Relaxed structures from a DFT study of randomly placed interstitial B atoms in Ti (P63/mmc); 6.2 per 100 lattice sites

They can include metastable forms, forms that only their symmetry keeps from distorting, and reference structures, such as a clean host or a free molecule. Many lattices were held, and may come from another functional. Learned potentials proposed many of the starting structures, and made any amorphous part.

A periodic cell (12 B and 192 Ti atoms), relaxed in PBEsol with the lattice free:
204
Lattice="11.6058 -0.0102 9.3712 -5.8103 -10.0887 9.3909 5.8197 -10.0845 -9.3806" pbc="T T T"
Ti 4.322 -9.246 -5.913
Ti 5.782 -11.576 -5.753
Ti 7.426 -9.247 -5.827
Ti 5.769 -13.534 -3.702
Ti 10.234 -10.89 -3.72
Ti 5.854 -8.558 -3.663
Ti 4.215 -10.918 -3.611
Ti 2.849 -13.427 -3.501
Ti 2.969 -8.333 -3.488
Ti 4.423 -5.884 -3.544
Ti 7.267 -10.942 -3.439
Ti 8.649 -8.5 -3.389
Ti 5.975 -7.026 -1.494
Ti 1.564 -4.422 -1.46
Ti 5.628 -11.899 -1.41
Ti 8.943 -11.801 -1.377
Ti 4.352 -4.175 -1.359
Ti 4.319 -14.345 -1.264
Ti 7.234 -14.229 -1.311
Ti 4.4 -9.273 -1.329
Ti 2.887 -16.82 -1.187
Ti 1.412 -14.321 -1.201
Ti 2.804 -11.767 -1.231
Ti 1.497 -9.247 -1.204
Ti 8.734 -6.858 -1.192
Ti 10.182 -9.337 -1.131
Ti 13.045 -9.227 -1.133
Ti 11.647 -12.102 -0.993
Ti 3.183 -6.68 -1.009
Ti 7.239 -9.616 -0.909
B 7.3 -12.307 -0.077
B 5.555 -5.478 -0.044
B 1.139 -2.896 -0.008
Ti 4.313 -10.75 0.864
Ti 5.846 -13.597 1.046
Ti 8.848 -13.497 1.003
Ti 5.738 -8.218 1.004
Ti 4.301 -15.959 1.124
Ti 7.328 -15.978 1.12
Ti 0.048 -13.439 1.144
Ti 2.993 -13.369 1.117
Ti 1.409 -10.882 1.127
Ti 10.017 -10.876 1.129
Ti 2.828 -8.382 1.144
Ti 1.399 -5.659 1.054
Ti 5.827 -3.485 1.137
Ti 3.012 -3.287 1.084
Ti 0.041 -18.525 1.215
Ti 2.942 -18.509 1.236
Ti 1.489 -15.955 1.162
Ti 15.931 -10.978 1.193
Ti 12.98 -10.813 1.228
Ti 0.028 -8.389 1.208
Ti 8.684 -8.376 1.217
Ti 11.592 -8.394 1.224
Ti 14.529 -8.424 1.183
Ti 7.352 -5.894 1.19
Ti 1.399 -0.912 1.196
Ti 10.164 -5.938 1.256
Ti 11.564 -13.243 1.485
Ti 7.002 -11.028 1.605
Ti 4.218 -5.841 1.583
Ti -0.105 -3.335 1.676
B 4.657 -12.247 2.358
Ti 7.436 -14.197 3.269
Ti 4.454 -9.486 3.335
Ti 5.812 -16.533 3.38
Ti 0.047 -16.817 3.461
Ti 2.917 -16.798 3.531
Ti 8.716 -16.824 3.494
Ti -1.38 -14.346 3.464
Ti 1.45 -14.269 3.467
Ti 4.223 -14.198 3.488
Ti -0.052 -11.751 3.491
Ti 2.779 -11.79 3.518
Ti 8.864 -11.821 3.503
Ti 14.483 -11.81 3.454
Ti -1.49 -9.256 3.504
Ti 1.46 -9.334 3.501
Ti 10.158 -9.245 3.517
Ti 5.877 -6.954 3.467
Ti 2.716 -6.946 3.493
Ti 14.595 -6.738 3.517
Ti -0.028 -6.6 3.506
Ti 6.986 -4.445 3.531
Ti 1.632 -4.309 3.515
Ti 4.311 -3.874 3.472
Ti 2.718 -1.673 3.54
Ti 4.508 -19.06 3.613
Ti 10.159 -14.34 3.556
Ti 13.002 -14.275 3.606
Ti 11.629 -11.62 3.592
Ti 7.332 -9.236 3.56
Ti 13.107 -9.174 3.569
Ti 11.57 -6.759 3.591
Ti 8.759 -6.637 3.628
Ti -1.675 -4.258 3.594
Ti 10.323 -4.299 3.578
Ti 6.055 -1.794 3.565
Ti 5.963 -11.969 4.046
B 7.068 -17.737 4.662
B 5.971 -14.67 4.773
Ti 4.294 -5.749 5.336
Ti 8.588 -3.398 5.437
Ti -2.851 -13.498 5.697
Ti 0.047 -8.33 5.738
Ti 1.506 -16.011 5.757
Ti 8.499 -13.494 5.787
Ti -0.021 -13.384 5.757
Ti 4.254 -10.87 5.826
Ti 13.047 -10.919 5.843
Ti 5.804 -8.525 5.773
Ti 2.994 -8.42 5.788
Ti 13.124 -5.991 5.775
Ti 1.491 -5.901 5.837
Ti 2.86 -3.306 5.814
Ti 11.744 -3.309 5.768
Ti 8.719 -18.554 5.894
Ti 10.167 -16.005 5.921
Ti 13.036 -15.983 5.874
Ti 4.395 -15.904 5.93
Ti 2.889 -13.4 5.879
Ti 11.512 -13.402 5.897
Ti -1.462 -10.884 5.855
Ti 1.366 -10.893 5.868
Ti 10.178 -10.884 5.865
Ti 7.369 -10.795 5.94
Ti -2.915 -8.386 5.876
Ti 11.559 -8.393 5.857
Ti 8.755 -8.317 5.887
Ti 7.073 -5.972 5.924
Ti -1.468 -5.917 5.884
Ti 5.789 -3.287 5.889
Ti 7.172 -0.826 5.939
Ti 7.296 -16.018 5.974
Ti 5.677 -18.418 6.132
Ti 10.202 -5.626 6.092
Ti 5.699 -13.366 6.433
B 4.535 -7.118 6.946
B 9.95 -2.926 7.026
Ti 4.395 -4.502 7.855
Ti 7.695 -4.165 7.893
Ti 1.28 -14.477 8.011
Ti -3.062 -11.918 8.026
Ti 8.762 -11.796 8.06
Ti 2.982 -11.641 8.079
Ti -1.351 -9.16 8.085
Ti 1.472 -9.165 8.125
Ti 11.495 -1.613 8.105
Ti 10.149 -19.334 8.245
Ti 11.627 -16.849 8.221
Ti 10.149 -14.309 8.158
Ti 11.608 -11.763 8.198
Ti 5.813 -11.46 8.235
Ti -4.31 -9.289 8.175
Ti 7.397 -9.189 8.241
Ti 10.214 -9.25 8.216
Ti 4.386 -9.075 8.179
Ti 11.745 -6.832 8.194
Ti -0.002 -6.682 8.174
Ti 8.695 -16.893 8.257
Ti 5.74 -16.712 8.325
Ti 7.322 -14.415 8.295
Ti -0.054 -11.793 8.261
Ti 2.846 -6.713 8.288
Ti 8.865 -6.707 8.262
Ti 8.67 -1.593 8.272
Ti 6.086 -6.697 8.394
Ti 4 -14.279 8.452
Ti 10.514 -4.225 8.65
B 1.686 -12.814 9.324
B 6.066 -4.629 9.34
B 7.274 -12.55 9.393
B -2.711 -10.271 9.381
Ti 10.194 -16 10.534
Ti 1.454 -10.943 10.494
Ti 10.137 -10.921 10.545
Ti 0.04 -8.356 10.492
Ti 8.506 -3.395 10.508
Ti 5.764 -13.501 10.602
Ti 8.778 -13.496 10.61
Ti 4.299 -10.929 10.56
Ti 5.831 -8.455 10.583
Ti 2.945 -8.431 10.56
Ti 8.719 -8.378 10.576
Ti 4.48 -5.884 10.565
Ti 10.154 -5.944 10.641
Ti 7.268 -16.053 10.661
Ti 7.266 -10.87 10.721
Ti 7.294 -5.914 10.724
Ti -1.373 -10.914 10.933
Ti 2.878 -13.498 10.984
Ti 1.412 -9.336 12.743
Ti 7.296 -14.307 12.848
Ti 5.747 -11.801 12.869
Ti 8.732 -11.788 12.908
Ti 2.934 -11.586 12.917
Ti 4.432 -9.277 12.889
Ti 7.262 -9.171 12.935
Ti 5.762 -6.786 12.969
Ti 8.728 -6.78 12.968
Ti 7.206 -10.894 15.146
Ti 4.321 -10.986 15.256
Ti 5.776 -8.428 15.292

A periodic cell (12 B and 192 Ti atoms), relaxed in PBEsol with the lattice free:
204
Lattice="-8.6872 10.0663 -4.7122 -2.8676 5.0307 14.0772 11.6285 10.1126 0.0153" pbc="T T T"
Ti -7.233 9.179 -3.526
Ti -5.84 11.787 -3.455
Ti -2.969 11.798 -3.494
Ti 0.085 16.797 -3.505
Ti 2.98 16.821 -3.504
Ti 1.468 19.329 -3.526
Ti -4.362 9.309 -3.427
Ti -4.432 14.259 -3.364
Ti -1.566 14.335 -3.014
B 0.288 10.622 -2.413
Ti -5.802 8.329 -1.282
Ti 0.218 13.194 -1.266
Ti 4.434 15.893 -1.34
Ti -4.209 5.884 -1.226
Ti 1.525 5.908 -1.163
Ti -1.295 6.084 -1.201
Ti 2.972 8.395 -1.171
Ti 0.082 8.585 -1.213
Ti -7.232 10.804 -1.236
Ti -4.447 10.961 -1.154
Ti -1.509 11.013 -1.168
Ti 3.027 13.443 -1.15
Ti 2.942 18.423 -1.167
Ti -2.84 8.51 -1.13
Ti 4.401 10.927 -1.097
Ti 7.313 10.942 -1.111
Ti 5.796 13.435 -1.086
Ti 8.66 13.404 -1.111
Ti 1.487 15.88 -1.147
Ti -1.352 16.092 -1.114
Ti 0.097 18.429 -1.147
Ti -3.098 13.335 -1.034
Ti -6.157 13.449 -1.024
Ti 1.682 10.924 -0.825
Ti -1.304 4.218 0.714
Ti -8.665 11.965 0.713
Ti 5.726 16.776 0.887
Ti -1.299 14.246 0.959
Ti 0.02 1.617 1.102
Ti 1.483 4.225 1.126
Ti -2.879 6.625 1.139
Ti 0.068 6.764 1.127
Ti 3.02 6.752 1.139
Ti -7.238 9.178 1.122
Ti -4.404 9.174 1.1
Ti -2.885 11.534 1.111
Ti -4.373 14.288 1.095
Ti 2.93 16.741 1.124
Ti -2.802 16.852 1.084
Ti 5.878 6.719 1.159
Ti -1.38 9.188 1.156
Ti 1.544 9.152 1.228
Ti 4.375 9.286 1.199
Ti 7.343 9.278 1.207
Ti -0.064 11.708 1.198
Ti 5.869 11.744 1.22
Ti -5.712 11.797 1.226
Ti 1.481 14.181 1.155
Ti 4.344 14.305 1.19
Ti 7.182 14.367 1.169
Ti 0.136 16.808 1.183
Ti -1.371 19.3 1.156
Ti 1.565 19.361 1.173
Ti 3.055 11.839 1.292
Ti 8.751 12.012 1.338
Ti -7.159 14.195 1.516
B -2.605 4.661 2.348
B -4.555 7.364 2.381
B -9.795 12.573 2.415
Ti -0.296 3.346 3.067
Ti -2.725 13.273 3.099
Ti -7.523 11.006 3.2
Ti -4.275 16.055 3.239
Ti 1.547 5.945 3.41
Ti 0.07 13.419 3.445
Ti -1.385 15.882 3.395
Ti 4.553 16.061 3.398
Ti 4.462 5.896 3.476
Ti -2.956 8.426 3.535
Ti 2.97 8.406 3.544
Ti 5.837 8.428 3.498
Ti 0.06 8.455 3.503
Ti 10.127 10.803 3.505
Ti -4.267 10.904 3.454
Ti -1.376 10.853 3.524
Ti 1.53 10.955 3.489
Ti 5.853 13.38 3.544
Ti 2.968 13.502 3.547
Ti 1.558 15.922 3.512
Ti 0.048 18.407 3.483
Ti 2.914 18.435 3.466
Ti -2.87 18.49 3.472
Ti -1.372 6.006 3.591
Ti 4.418 10.919 3.568
Ti 7.303 10.852 3.558
Ti -5.47 13.637 3.636
Ti 1.403 20.877 3.611
Ti -4.214 5.669 3.667
Ti -5.802 8.594 3.659
Ti 8.691 13.257 3.843
Ti -8.494 13.499 3.841
B -3.029 14.801 4.541
B 0.155 4.691 4.666
Ti -6.02 11.765 5.401
Ti -2.864 11.969 5.646
Ti -5.579 16.765 5.56
Ti 0.226 6.735 5.728
Ti -2.753 16.688 5.699
Ti 4.273 19.407 5.744
Ti 2.97 6.715 5.77
Ti -3.069 6.879 5.842
Ti 1.497 9.316 5.815
Ti -8.816 11.703 5.84
Ti 0.09 11.767 5.819
Ti 2.969 11.778 5.847
Ti 4.423 14.288 5.785
Ti 2.956 16.8 5.811
Ti -1.34 19.358 5.765
Ti -1.456 9.221 5.857
Ti 4.425 9.253 5.884
Ti -4.329 9.567 5.924
Ti 5.865 11.761 5.864
Ti -1.327 14.284 5.87
Ti 1.53 14.288 5.874
Ti 0.038 16.801 5.891
Ti 5.819 16.853 5.86
Ti -4.439 19.287 5.891
Ti 1.438 19.263 5.867
Ti 0.002 21.831 5.946
Ti 8.779 11.748 5.99
Ti -10.104 14.233 6.03
Ti 7.224 14.248 6.008
Ti -7.186 14.261 6.032
Ti -1.569 4.405 6.062
Ti -4.407 14.308 6.11
B -1.359 7.311 7.049
B -4.648 12.272 6.996
B -6.693 17.733 7.12
Ti -7.052 11.027 7.837
Ti -2.758 18.448 7.818
Ti 4.395 15.846 8.048
Ti 2.905 8.47 8.148
Ti -4.486 16.187 8.077
Ti 2.99 18.579 8.091
Ti 1.468 5.974 8.229
Ti -5.738 8.391 8.158
Ti 4.387 10.921 8.216
Ti 7.264 10.926 8.222
Ti -1.364 10.972 8.184
Ti 1.51 10.972 8.156
Ti -2.893 13.366 8.166
Ti 0.086 13.432 8.177
Ti 2.963 13.458 8.188
Ti -1.471 15.887 8.167
Ti 1.45 16.004 8.231
Ti 0.022 18.433 8.219
Ti -1.434 20.981 8.239
Ti 1.486 20.982 8.224
Ti -2.883 8.307 8.311
Ti 0.05 8.47 8.274
Ti -8.672 13.386 8.28
Ti 5.824 13.406 8.256
Ti -7.226 15.928 8.309
Ti 7.319 15.922 8.278
Ti 0.05 23.514 8.278
Ti -4.099 10.767 8.426
Ti 8.811 13.402 8.411
Ti -5.819 13.488 8.429
Ti -1.396 5.799 8.549
Ti -5.452 18.73 8.622
B 4.369 17.508 9.389
B -3.132 19.859 9.413
B -5.936 10.192 9.46
Ti -2.993 17.176 10.165
Ti -8.458 11.652 10.378
Ti 1.504 9.349 10.482
Ti 0.091 11.776 10.526
Ti 5.857 11.765 10.538
Ti 2.927 11.861 10.504
Ti -1.347 14.256 10.467
Ti 1.488 14.293 10.543
Ti -4.192 14.484 10.539
Ti 1.488 19.205 10.52
Ti -2.885 6.683 10.633
Ti -1.396 9.309 10.555
Ti -2.737 11.85 10.59
Ti 4.381 14.288 10.583
Ti 7.312 14.316 10.637
Ti -1.304 19.399 10.601
Ti 0.154 6.82 10.661
Ti -4.357 9.247 10.749
Ti -5.613 11.938 10.697
Ti -0.184 16.743 10.712
Ti 2.815 16.741 10.692
Ti 5.907 16.757 10.723
Ti 4.311 19.235 10.714
Ti -2.645 8.328 12.815
Ti 4.395 11.094 12.764
Ti 1.559 10.933 12.893
Ti 2.93 13.492 12.923
Ti 5.866 13.471 12.893
Ti -1.381 5.848 12.96
Ti 0.2 8.427 13.003
Ti 7.334 16.019 13

A periodic cell (12 B and 192 Ti atoms), relaxed in PBEsol with the lattice free:
204
Lattice="1.4331 -2.488 14.0301 -13.1005 -7.582 -0.0003 7.2696 -12.622 -4.7201" pbc="T T T"
Ti -5.921 -18.491 -3.608
Ti -4.42 -15.987 -3.566
Ti -0.036 -13.501 -3.609
Ti 5.777 -13.501 -3.627
Ti -2.935 -18.517 -3.543
Ti -1.523 -16.072 -3.535
Ti 1.319 -15.936 -3.489
Ti 2.817 -13.522 -3.538
B 5.452 -10.059 -2.414
B -8.998 -14.664 -2.296
Ti -1.436 -9.325 -1.627
Ti -1.488 -14.372 -1.289
Ti -8.744 -12.029 -1.282
Ti -2.904 -11.844 -1.261
Ti 0.01 -11.847 -1.257
Ti 2.955 -11.565 -1.32
Ti -4.437 -19.318 -1.247
Ti -5.933 -16.809 -1.184
Ti -3.022 -16.826 -1.158
Ti -0.156 -16.83 -1.178
Ti -4.399 -14.32 -1.24
Ti 1.419 -14.304 -1.241
Ti 4.304 -14.189 -1.182
Ti 5.846 -11.831 -1.223
Ti -5.767 -11.716 -1.16
Ti -4.273 -9.387 -1.199
Ti -2.918 -6.833 -1.217
Ti -0.098 -6.472 -1.23
Ti -7.188 -14.246 -1.079
Ti -7.426 -9.379 -1.119
Ti 1.22 -9.071 -1.054
Ti 4.26 -9.003 -0.988
Ti 1.449 -4.206 -1.001
Ti 2.753 -6.691 -0.647
B -1.241 -7.919 -0.033
B -4.177 -2.836 -0.031
Ti -1.386 -10.565 0.752
Ti -4.335 -5.556 0.81
Ti 1.407 -15.993 1.045
Ti -2.927 -13.482 1.02
Ti -0.127 -13.405 1.035
Ti 2.785 -13.358 0.979
Ti 5.931 -13.445 1.012
Ti -5.834 -18.416 1.06
Ti -1.517 -15.945 1.146
Ti -10.149 -11.011 1.146
Ti 1.462 -10.873 1.112
Ti 4.438 -10.899 1.052
Ti -5.807 -8.519 1.081
Ti -11.687 -8.411 1.14
Ti -3.028 -18.526 1.186
Ti -7.252 -15.899 1.248
Ti -4.418 -15.931 1.151
Ti -5.781 -13.408 1.181
Ti -7.285 -10.931 1.153
Ti -8.711 -8.378 1.182
Ti -3.064 -8.324 1.155
Ti -1.516 -5.96 1.21
Ti 0.03 -3.394 1.215
Ti -8.619 -13.465 1.261
Ti -4.164 -10.973 1.292
Ti -7.182 -5.941 1.27
Ti 2.921 -8.534 1.364
Ti 1.347 -5.779 1.398
Ti 0.233 -8.349 1.479
Ti -2.797 -3.33 1.517
B -1.646 -12.135 2.232
B -5.511 -20.207 2.289
B 4.387 -12.669 2.262
B -4.554 -7.102 2.307
Ti 2.873 -16.81 3.386
Ti 1.368 -14.301 3.377
Ti -1.475 -14.155 3.41
Ti -1.553 -9.403 3.368
Ti -10.141 -9.277 3.37
Ti -4.502 -4.416 3.412
Ti -0.09 -1.737 3.397
Ti -1.499 -19.246 3.512
Ti -0.013 -16.759 3.453
Ti -2.903 -16.738 3.507
Ti 4.322 -14.436 3.459
Ti -4.373 -14.244 3.474
Ti 5.916 -11.804 3.545
Ti -8.716 -11.743 3.455
Ti -5.859 -11.702 3.492
Ti 0.132 -11.716 3.507
Ti 2.956 -11.742 3.541
Ti -7.333 -9.234 3.527
Ti -4.476 -9.108 3.489
Ti -8.873 -6.695 3.535
Ti 2.912 -6.745 3.516
Ti -5.842 -16.754 3.558
Ti -7.214 -14.272 3.607
Ti 7.214 -14.348 3.56
Ti 4.463 -9.15 3.596
Ti -0.032 -6.677 3.589
Ti -1.337 -4.255 3.561
Ti 1.517 -4.093 3.609
Ti -4.268 -19.159 3.677
Ti -6.091 -6.696 3.744
Ti -2.849 -6.694 3.681
Ti -3.015 -11.727 3.836
Ti 1.577 -9.319 3.765
Ti -11.561 -8.545 5.541
Ti 2.835 -13.654 5.647
Ti 4.375 -16.065 5.736
Ti 1.428 -16.034 5.735
Ti -2.997 -3.43 5.713
Ti -4.401 -20.962 5.797
Ti -5.799 -18.459 5.83
Ti -0.037 -18.508 5.845
Ti -4.395 -15.966 5.806
Ti -1.411 -15.992 5.788
Ti -2.909 -13.668 5.797
Ti -0.074 -13.479 5.766
Ti 5.72 -13.537 5.792
Ti -8.784 -13.33 5.808
Ti -5.692 -13.315 5.845
Ti -1.184 -10.889 5.789
Ti -10.032 -10.82 5.799
Ti 4.416 -10.712 5.78
Ti -2.914 -8.513 5.75
Ti -8.744 -8.338 5.826
Ti -0.17 -8.34 5.755
Ti 1.484 -5.962 5.822
Ti -0.102 -3.295 5.787
Ti -2.891 -18.444 5.915
Ti -7.246 -10.951 5.886
Ti -4.48 -10.777 5.869
Ti -5.929 -8.369 5.856
Ti 3.015 -8.277 5.893
Ti -4.433 -5.911 5.863
Ti -7.438 -5.798 5.912
Ti -1.383 -5.815 5.913
Ti -7.297 -15.901 6.034
Ti 1.651 -11.191 5.95
B 4.104 -12.482 6.923
Ti -2.859 -11.902 7.808
Ti 1.276 -9.353 7.843
Ti 1.403 -4.143 7.854
Ti 7.345 -14.366 8.022
Ti -5.736 -16.856 8.116
Ti -0.029 -16.868 8.143
Ti 2.918 -16.9 8.058
Ti -2.922 -16.783 8.137
Ti -1.482 -14.381 8.14
Ti 1.394 -14.348 8.065
Ti 4.18 -14.348 8.119
Ti -7.258 -13.989 8.073
Ti -0.007 -11.851 8.142
Ti 5.81 -11.69 8.12
Ti -1.591 -9.249 8.084
Ti -10.337 -9.097 8.086
Ti -4.512 -9.027 8.059
Ti -2.871 -6.732 8.076
Ti -1.493 -4.189 8.114
Ti -4.415 -19.355 8.161
Ti -1.469 -19.357 8.18
Ti -4.462 -14.308 8.183
Ti -8.795 -11.673 8.2
Ti -7.395 -9.185 8.166
Ti 3.041 -6.752 8.216
Ti -5.953 -6.677 8.192
Ti -5.683 -11.607 8.272
Ti 4.09 -9.321 8.349
Ti 0.187 -6.7 8.257
Ti 2.799 -11.823 8.454
B -3.255 -10.349 9.196
B 2.599 -4.971 9.41
B 1.697 -8.026 9.483
Ti -7.198 -15.751 10.137
Ti 5.722 -13.558 10.156
Ti -1.515 -15.997 10.45
Ti -0.016 -13.541 10.364
Ti -2.925 -13.388 10.43
Ti -1.537 -10.911 10.408
Ti 1.432 -10.575 10.378
Ti -3.056 -8.505 10.398
Ti -4.469 -5.904 10.377
Ti 0.138 -3.539 10.374
Ti -5.929 -18.312 10.473
Ti -4.376 -15.887 10.488
Ti -5.906 -13.37 10.53
Ti -8.794 -8.337 10.501
Ti -0.238 -8.33 10.546
Ti -1.482 -5.847 10.454
Ti 2.724 -13.439 10.561
Ti -8.788 -13.349 10.627
Ti 4.4 -11.117 10.613
Ti -7.324 -10.877 10.553
Ti -10.165 -10.772 10.6
Ti -5.895 -8.402 10.561
Ti -4.502 -11.009 10.792
Ti 1.411 -6.139 10.791
Ti 3.27 -8.51 10.936
Ti -3.01 -6.791 12.464
Ti -1.438 -4.064 12.722
Ti -8.748 -11.733 12.938
Ti -4.417 -9.287 12.878
Ti -10.178 -9.192 12.883
Ti -7.287 -9.239 12.886
Ti -5.823 -6.773 12.886
Ti 1.467 -4.184 12.854
Ti -0.323 -6.612 13.054
